Relaxed structures: I-42d MgGeP2(100) on P-3m1 Mg3Nb6O11(0001)

1 cell of MgGeP2(100) on 2 of Mg3Nb6O11(0001), with [010] along [2-1-10]; the film is strained by +5.0% and −1.3% in the plane and −1.6% along its normal. The learned potential PET-MAD placed the film on the substrate, for up to three pairs of terminations. DFT then relaxed up to 6 Å on each side of the interface, with the rest of the substrate held and the rest of the film rigid, and the same atoms of each slab alone.

The interface (14 Ge, 32 Mg, 36 Nb, 66 O and 28 P atoms), relaxed in r2SCAN+rVV10:
176
Lattice="-3.0156 5.2232 0 -9.0469 -5.2232 0 0 0 57.6" pbc="T T F"
Mg -12.016 0.022 7.099
Mg -9.067 -1.753 7.972
Mg -2.986 -1.723 8.062
O -1.354 -0.783 8.316
O -9.043 -3.623 8.355
O -10.672 -0.798 8.357
O -7.508 -0.852 8.483
O -4.574 -0.831 8.464
O -6.021 1.678 8.464
O -6.053 -3.491 8.652
O -2.987 1.759 8.663
Nb -6.027 -1.61 9.641
Nb -7.424 0.807 9.636
Nb -4.634 0.807 9.645
Nb -7.636 -4.408 9.722
Nb -1.395 0.807 9.71
Nb -3.012 3.61 9.712
O -10.53 -2.596 10.819
O -7.555 -2.606 10.835
O -4.519 -2.609 10.836
O -9.052 -0.014 10.836
O -3.011 -0.018 10.824
O -4.536 2.626 10.824
Nb -9.042 -3.614 11.985
Nb -10.667 -0.803 11.984
Nb -7.417 -0.801 11.971
Nb -4.642 -0.808 11.97
Nb -6.032 1.604 11.97
Nb -4.411 4.417 11.983
O -9.047 -1.741 13.165
O -3.016 -1.741 13.165
O -7.634 -4.408 13.274
O -6.031 -1.631 13.274
O -7.444 0.816 13.274
O -4.619 0.816 13.274
O -1.413 0.816 13.274
O -3.016 3.592 13.274
Mg -6.031 -3.482 13.991
Mg -3.016 1.741 13.991
Mg -6.031 0 14.558
Mg 0 0 14.558
Mg -9.047 -1.741 15.125
Mg -3.016 -1.741 15.125
O -9.047 -3.592 15.842
O -10.65 -0.815 15.842
O -7.444 -0.815 15.842
O -4.619 -0.815 15.842
O -1.412 -0.816 15.842
O -6.031 1.631 15.842
O -6.031 -3.482 15.951
O -3.016 1.741 15.951
Nb -7.649 -4.416 17.139
Nb -6.031 -1.614 17.139
Nb -7.429 0.807 17.139
Nb -4.634 0.807 17.139
Nb -1.397 0.807 17.139
Nb -3.016 3.61 17.139
O -7.539 -2.612 18.281
O -4.523 -2.612 18.281
O -9.047 0 18.281
O -3.016 0 18.281
O -4.523 2.612 18.281
O -1.508 2.612 18.281
Nb -9.047 -3.609 19.422
Nb -10.665 -0.807 19.422
Nb -7.429 -0.807 19.422
Nb -4.634 -0.807 19.422
Nb -1.397 -0.807 19.422
Nb -6.031 1.614 19.422
O -9.047 -1.741 20.611
O -3.016 -1.741 20.611
O -7.634 -4.408 20.719
O -6.031 -1.631 20.719
O -7.444 0.816 20.719
O -4.619 0.816 20.719
O -1.413 0.816 20.719
O -3.016 3.592 20.719
Mg -6.031 -3.482 21.436
Mg -3.016 1.741 21.436
Mg -6.031 0 22.003
Mg 0 0 22.003
Mg -9.047 -1.741 22.57
Mg -3.016 -1.741 22.57
O -9.047 -3.592 23.288
O -10.65 -0.815 23.288
O -7.444 -0.815 23.288
O -4.619 -0.815 23.288
O -1.412 -0.816 23.288
O -6.031 1.631 23.288
O -6.031 -3.482 23.396
O -3.016 1.741 23.396
Nb -7.652 -4.416 24.593
Nb -6.04 -1.622 24.566
Nb -7.431 0.804 24.59
Nb -4.627 0.817 24.578
Nb -1.388 0.808 24.601
Nb -3.013 3.609 24.599
O -10.546 -2.603 25.694
O -7.543 -2.603 25.688
O -9.055 0.002 25.692
O -3.007 -0.003 25.678
O -7.545 2.598 25.694
O -4.528 2.606 25.705
Nb -4.61 -0.818 26.82
Nb -10.679 -0.805 26.938
Nb -7.461 -0.815 26.859
Nb -6.026 1.629 26.871
Nb -9.055 -3.594 26.953
Nb -1.401 -0.803 26.955
O -9.051 -1.724 27.904
O -3.036 -1.743 27.856
O -7.53 -4.34 28.029
O -6.026 -1.635 28.016
O -4.611 0.764 28.129
O -1.516 0.873 28.067
O -3.029 3.496 28.078
O -7.387 0.773 28.22
Mg -5.99 -3.447 28.83
Mg -3.069 1.728 28.899
Mg -5.913 0.001 29.526
P -5.968 -2.128 30.946
P -5.254 2.122 30.989
Ge -3.352 1.145 32.023
Mg -4.397 4.42 32.014
Ge -7.215 2.592 32.284
Mg -7.794 -1.604 32.509
P -3.688 -0.725 33.541
P -2.897 2.936 33.469
P -7.745 0.685 33.578
P -8.542 -3.663 33.683
Ge -10.229 -2.734 34.986
Mg -5.715 -0.129 35.007
Ge -9.59 1.134 34.966
Mg -4.786 3.759 35.069
P -9.904 -0.796 36.261
P -6.043 -2.271 36.412
P -1.722 0.707 36.411
P -5.391 1.828 36.574
Mg -8.014 -1.425 37.827
Mg -11.814 -0.139 37.825
Ge -3.515 1.17 37.823
Ge -7.265 2.489 37.824
P -3.881 -0.782 39.075
P -7.753 0.707 39.238
P -3.028 2.952 39.239
P -8.406 -3.395 39.401
Ge -9.546 1.17 40.65
Ge -10.28 -2.735 40.651
Mg -5.782 -0.139 40.652
Mg -4.998 3.798 40.654
P -9.912 -0.782 41.902
P -6.043 -2.271 42.066
P -1.722 0.707 42.065
P -5.391 1.828 42.227
Mg -8.014 -1.425 43.48
Mg -11.814 -0.139 43.479
Ge -3.515 1.17 43.477
Ge -7.265 2.489 43.478
P -3.881 -0.782 44.729
P -7.753 0.707 44.892
P -3.028 2.952 44.892
P -8.406 -3.395 45.054
Mg -4.969 4.03 46.158
Ge -10.264 -2.776 46.333
Mg -5.738 -0.114 46.349
Ge -9.557 1.17 46.313
P -9.944 -0.803 47.607
P -5.343 2.108 47.63
P -6.021 -2.375 47.829
P -1.812 0.769 47.854
Mg -3.19 4.266 48.699
Mg -7.79 -1.019 48.941
Ge -7.061 2.604 49.126
Ge -3.611 1.655 49.189
P -4.608 -0.117 50.439
P -6.668 0.571 50.544

The strained slab of I-42d MgGeP2(100) alone (14 Ge, 14 Mg and 28 P atoms), relaxed in r2SCAN+rVV10:
56
Lattice="-3.0156 5.2232 0 -9.0469 -5.2232 0 0 0 33.6" pbc="T T F"
P -5.562 -1.313 6.916
P -5.146 0.822 7.001
Ge -3.073 0.78 8.258
Ge -7.021 2.547 8.338
Mg -7.509 -1.474 8.493
Mg -0.584 -0.153 8.681
P -2.953 2.791 9.587
P -7.772 0.713 9.654
P -8.373 -3.47 9.83
P -3.589 -0.903 9.821
Ge -10.25 -2.762 11.099
Mg -5.69 -0.176 11.096
Ge -9.508 1.083 11.133
Mg -4.735 3.645 11.267
P -9.888 -0.853 12.393
P -6 -2.331 12.56
P -1.678 0.647 12.559
P -5.347 1.769 12.722
Mg -7.97 -1.485 13.975
Mg -11.77 -0.199 13.973
Ge -3.471 1.11 13.971
Ge -7.221 2.429 13.972
P -3.838 -0.841 15.223
P -7.709 0.647 15.386
P -2.984 2.892 15.386
P -8.363 -3.455 15.548
Ge -10.237 -2.794 16.799
Mg -5.739 -0.199 16.8
Ge -9.503 1.11 16.798
Mg -4.955 3.739 16.802
P -9.869 -0.841 18.05
P -6 -2.331 18.213
P -1.678 0.647 18.213
P -5.347 1.769 18.375
Mg -7.97 -1.485 19.628
Mg -11.77 -0.199 19.627
Ge -3.471 1.11 19.624
Ge -7.221 2.429 19.625
P -3.838 -0.841 20.877
P -7.709 0.647 21.04
P -2.984 2.892 21.04
P -8.363 -3.455 21.202
Mg -4.926 3.971 22.305
Ge -10.22 -2.836 22.48
Mg -5.695 -0.173 22.497
Ge -9.514 1.11 22.461
P -9.9 -0.863 23.754
P -5.3 2.048 23.778
P -5.978 -2.434 23.976
P -1.768 0.71 24.001
Mg -3.146 4.206 24.847
Mg -7.746 -1.079 25.088
Ge -3.568 1.595 25.336
Ge -7.017 2.544 25.274
P -4.565 -0.177 26.587
P -6.625 0.512 26.691

The interface (14 Ge, 32 Mg, 36 Nb, 66 O and 28 P atoms), relaxed in r2SCAN+rVV10:
176
Lattice="-3.0156 5.2232 0 -9.0469 -5.2232 0 0 0 57.6" pbc="T T F"
Mg -12.016 0.022 6.879
Mg -9.067 -1.753 7.752
Mg -2.986 -1.723 7.843
O -9.043 -3.623 8.135
O -10.672 -0.798 8.138
O -1.354 -0.783 8.096
O -4.574 -0.831 8.245
O -6.021 1.678 8.244
O -7.508 -0.852 8.263
O -6.053 -3.491 8.433
O -2.987 1.759 8.444
Nb -6.027 -1.61 9.422
Nb -7.424 0.807 9.416
Nb -4.634 0.807 9.425
Nb -7.636 -4.408 9.502
Nb -1.395 0.807 9.491
Nb -3.012 3.61 9.492
O -10.53 -2.596 10.6
O -7.555 -2.606 10.616
O -4.519 -2.609 10.616
O -9.052 -0.014 10.616
O -3.011 -0.018 10.604
O -4.536 2.626 10.604
Nb -9.042 -3.614 11.765
Nb -10.667 -0.803 11.765
Nb -7.417 -0.801 11.752
Nb -4.642 -0.808 11.75
Nb -6.032 1.604 11.751
Nb -4.411 4.417 11.763
O -9.047 -1.741 12.946
O -3.016 -1.741 12.946
O -7.634 -4.408 13.054
O -6.031 -1.631 13.054
O -7.444 0.816 13.054
O -4.619 0.816 13.054
O -1.413 0.816 13.054
O -3.016 3.592 13.054
Mg -6.031 -3.482 13.772
Mg -3.016 1.741 13.772
Mg -6.031 0 14.339
Mg 0 0 14.339
Mg -9.047 -1.741 14.905
Mg -3.016 -1.741 14.905
O -9.047 -3.592 15.623
O -10.65 -0.815 15.623
O -7.444 -0.815 15.623
O -4.619 -0.815 15.623
O -1.412 -0.816 15.623
O -6.031 1.631 15.623
O -6.031 -3.482 15.731
O -3.016 1.741 15.731
Nb -7.649 -4.416 16.92
Nb -6.031 -1.614 16.92
Nb -7.429 0.807 16.92
Nb -4.634 0.807 16.92
Nb -1.397 0.807 16.92
Nb -3.016 3.61 16.92
O -7.539 -2.612 18.061
O -4.523 -2.612 18.061
O -9.047 0 18.061
O -3.016 0 18.061
O -4.523 2.612 18.061
O -1.508 2.612 18.061
Nb -9.047 -3.609 19.203
Nb -10.665 -0.807 19.203
Nb -7.429 -0.807 19.203
Nb -4.634 -0.807 19.203
Nb -1.397 -0.807 19.203
Nb -6.031 1.614 19.203
O -9.047 -1.741 20.391
O -3.016 -1.741 20.391
O -7.634 -4.408 20.5
O -6.031 -1.631 20.5
O -7.444 0.816 20.5
O -4.619 0.816 20.5
O -1.413 0.816 20.5
O -3.016 3.592 20.5
Mg -6.031 -3.482 21.217
Mg -3.016 1.741 21.217
Mg -6.031 0 21.784
Mg 0 0 21.784
Mg -9.047 -1.741 22.351
Mg -3.016 -1.741 22.351
O -9.047 -3.592 23.068
O -10.65 -0.815 23.068
O -7.444 -0.815 23.068
O -4.619 -0.815 23.068
O -1.412 -0.816 23.068
O -6.031 1.631 23.068
O -6.031 -3.482 23.177
O -3.016 1.741 23.177
Nb -6.039 -1.617 24.368
Nb -10.661 0.799 24.371
Nb -7.437 0.798 24.365
Nb -4.622 0.812 24.353
Nb -1.396 0.81 24.367
Nb -3.01 3.62 24.382
O -10.544 -2.617 25.469
O -7.525 -2.602 25.481
O -9.028 -0.013 25.483
O -3.031 -0.011 25.47
O -7.556 2.601 25.483
O -4.54 2.598 25.468
Nb -4.622 -0.821 26.632
Nb -6.041 1.62 26.622
Nb -9.019 -3.63 26.692
Nb -10.649 -0.833 26.718
Nb -7.446 -0.822 26.663
Nb -4.425 4.382 26.733
O -9.031 -1.777 27.682
O -6.043 3.463 27.651
O -10.535 0.849 27.823
O -1.482 0.836 27.758
O -3.019 3.477 27.826
O -4.618 0.815 27.856
O -6.016 -1.589 28.038
O -7.434 0.814 28.002
Mg -3.003 1.693 28.601
Mg -6.047 -3.469 28.696
Mg -5.949 0.093 29.199
P -2.986 0.735 30.868
P -5.101 1.348 31.146
Ge -6.443 -3.322 31.836
Mg -5.513 3.774 32.188
Ge -6.055 -0.396 32.429
Mg -1.625 2.187 32.351
P -8.39 -3.366 33.348
P -8.01 0.654 33.285
P -3.41 3.355 33.665
P -4.265 -0.621 33.872
Ge -8.936 -5.133 34.872
Mg -8.331 -1.302 34.919
Ge -3.708 1.341 34.984
Mg -7.549 2.423 35.05
P -1.764 0.741 36.179
P -10.253 -0.428 36.388
P -5.513 1.826 36.389
P -6.374 -1.913 36.551
Ge -6.741 -3.866 37.8
Mg -10.506 -2.557 37.802
Mg -2.245 -1.267 37.804
Ge -6.009 0.041 37.801
P -7.884 0.698 39.052
P -8.529 -3.397 39.216
P -4.222 -0.428 39.215
P -3.358 3.311 39.377
Ge -9.024 -5.183 40.628
Mg -4.474 -2.557 40.629
Mg -8.276 -1.267 40.631
Ge -3.726 1.357 40.627
P -1.853 0.698 41.879
P -10.253 -0.428 42.042
P -5.513 1.826 42.042
P -6.374 -1.913 42.204
Ge -6.741 -3.866 43.453
Mg -10.506 -2.557 43.456
Mg -2.245 -1.267 43.457
Ge -6.009 0.041 43.455
P -7.884 0.698 44.706
P -8.529 -3.397 44.869
P -4.222 -0.428 44.869
P -3.358 3.311 45.031
Mg -4.611 -2.533 46.232
Ge -9.021 -5.171 46.288
Mg -8.347 -1.266 46.308
Ge -3.744 1.362 46.293
P -1.856 0.595 47.589
P -5.649 1.857 47.578
P -10.269 -0.339 47.814
P -6.499 -1.962 47.951
Ge -5.631 -0.034 48.892
Mg -1.935 2.711 48.968
Ge -9.045 1.25 49.06
Mg -5.271 3.771 49.297
P -4.042 0.263 50.441
P -3.659 2.347 50.706

The strained slab of I-42d MgGeP2(100) alone (14 Ge, 14 Mg and 28 P atoms), relaxed in r2SCAN+rVV10:
56
Lattice="-3.0156 5.2232 0 -9.0469 -5.2232 0 0 0 33.6" pbc="T T F"
P -2.773 0.95 6.698
P -4.791 1.651 6.958
Mg -2.364 -1.171 8.14
Ge -6.424 -3.177 8.375
Mg -1.619 2.266 8.444
Ge -5.824 0.487 8.55
P -7.949 0.605 9.467
P -8.436 -3.453 9.604
P -4.235 -0.548 9.844
P -3.416 3.384 9.829
Ge -8.975 -5.169 11.122
Mg -8.28 -1.335 11.112
Ge -3.688 1.356 11.124
Mg -7.508 2.536 11.177
P -1.802 0.727 12.383
P -10.225 -0.427 12.555
P -5.485 1.827 12.555
P -6.346 -1.912 12.717
Ge -6.714 -3.866 13.966
Mg -10.478 -2.557 13.969
Mg -2.217 -1.267 13.97
Ge -5.981 0.041 13.967
P -7.856 0.699 15.219
P -8.501 -3.397 15.382
P -4.194 -0.427 15.381
P -3.331 3.311 15.544
Ge -8.997 -5.182 16.794
Mg -4.447 -2.557 16.795
Mg -8.249 -1.267 16.797
Ge -3.698 1.357 16.793
P -1.825 0.699 18.045
P -10.225 -0.427 18.208
P -5.485 1.827 18.209
P -6.346 -1.912 18.371
Ge -6.714 -3.866 19.62
Mg -10.478 -2.557 19.622
Mg -2.217 -1.267 19.624
Ge -5.981 0.041 19.621
P -7.856 0.699 20.872
P -8.501 -3.397 21.036
P -4.194 -0.427 21.035
P -3.331 3.311 21.197
Mg -4.583 -2.532 22.398
Ge -8.994 -5.17 22.454
Mg -8.319 -1.266 22.475
Ge -3.716 1.362 22.459
P -5.621 1.857 23.744
P -1.828 0.595 23.756
P -10.241 -0.339 23.981
P -6.471 -1.962 24.117
Ge -5.603 -0.034 25.059
Mg -1.908 2.711 25.135
Ge -9.018 1.251 25.227
Mg -5.244 3.771 25.463
P -4.014 0.264 26.607
P -3.631 2.348 26.872
